Relaxed structures: P63/mmc Ti2InN(0001) on Fm-3m Au(111)

12 cells of Ti2InN(0001) on 13 of Au(111), with [1-100] along [3-41]; the film is strained by −1.3% and −1.3% in the plane and +0.9% along its normal. The learned potential PET-MAD placed the film on the substrate, for up to three pairs of terminations. DFT then relaxed up to 6 Å on each side of the interface, with the rest of the substrate held and the rest of the film rigid, and the same atoms of each slab alone.

The strained slab of P63/mmc Ti2InN(0001) alone (24 In, 24 N and 48 Ti atoms), relaxed in r2SCAN+rVV10:
96
Lattice="-2.9074 10.0714 0 -7.2684 -7.5535 0 0 0 25.6" pbc="T T F"
Ti -7.956 -4.367 6.926
Ti -5.049 -3.528 6.926
Ti -7.229 -1.43 6.926
Ti -4.322 -0.591 6.926
Ti -1.415 0.249 6.926
Ti -9.41 0.668 6.926
Ti -6.503 1.507 6.926
Ti -3.595 2.347 6.926
Ti -8.683 3.605 6.926
Ti -5.776 4.445 6.926
Ti -2.869 5.285 6.926
Ti -5.049 7.383 6.926
N -7.475 -6.045 8.04
N -6.749 -3.108 8.041
N -3.841 -2.269 8.041
N -8.928 -1.01 8.041
N -6.022 -0.17 8.041
N -3.114 0.669 8.04
N -8.202 1.928 8.041
N -5.295 2.767 8.041
N -2.387 3.607 8.04
N -7.475 4.866 8.041
N -4.568 5.705 8.041
N -3.841 8.643 8.04
Ti -6.264 -4.786 9.165
Ti -8.445 -2.688 9.165
Ti -5.537 -1.849 9.165
Ti -2.63 -1.009 9.165
Ti -7.718 0.25 9.165
Ti -4.81 1.089 9.165
Ti -1.903 1.928 9.165
Ti -9.898 2.348 9.165
Ti -6.991 3.187 9.165
Ti -4.083 4.027 9.165
Ti -6.264 6.125 9.165
Ti -3.357 6.964 9.165
In -7.958 -4.367 11.561
In -5.051 -3.528 11.561
In -7.231 -1.43 11.561
In -4.324 -0.59 11.561
In -1.416 0.249 11.561
In -9.412 0.669 11.561
In -6.504 1.508 11.561
In -3.597 2.347 11.561
In -8.685 3.606 11.561
In -5.777 4.445 11.561
In -2.87 5.285 11.561
In -5.051 7.383 11.561
Ti -6.256 -4.784 13.927
Ti -8.437 -2.686 13.927
Ti -5.529 -1.846 13.927
Ti -2.622 -1.007 13.927
Ti -7.71 0.252 13.927
Ti -4.803 1.091 13.927
Ti -1.895 1.93 13.927
Ti -9.89 2.35 13.927
Ti -6.983 3.189 13.927
Ti -4.076 4.029 13.927
Ti -6.256 6.127 13.927
Ti -3.349 6.966 13.927
N -7.467 -6.042 15.052
N -6.74 -3.105 15.052
N -3.833 -2.266 15.052
N -8.921 -1.007 15.052
N -6.013 -0.168 15.052
N -3.106 0.672 15.052
N -8.194 1.931 15.052
N -5.287 2.77 15.052
N -2.379 3.609 15.052
N -7.467 4.868 15.052
N -4.56 5.707 15.052
N -3.833 8.645 15.052
Ti -7.949 -4.364 16.177
Ti -5.042 -3.525 16.177
Ti -7.223 -1.427 16.177
Ti -4.315 -0.588 16.177
Ti -1.408 0.252 16.177
Ti -9.403 0.671 16.177
Ti -6.496 1.511 16.177
Ti -3.588 2.35 16.177
Ti -8.676 3.609 16.177
Ti -5.769 4.448 16.177
Ti -2.861 5.287 16.177
Ti -5.042 7.386 16.177
In -6.238 -4.786 18.637
In -8.419 -2.688 18.637
In -5.512 -1.849 18.637
In -2.604 -1.01 18.637
In -7.692 0.249 18.637
In -4.785 1.089 18.637
In -1.877 1.928 18.637
In -9.873 2.347 18.637
In -6.965 3.187 18.637
In -4.058 4.026 18.637
In -6.238 6.124 18.637
In -3.331 6.964 18.637
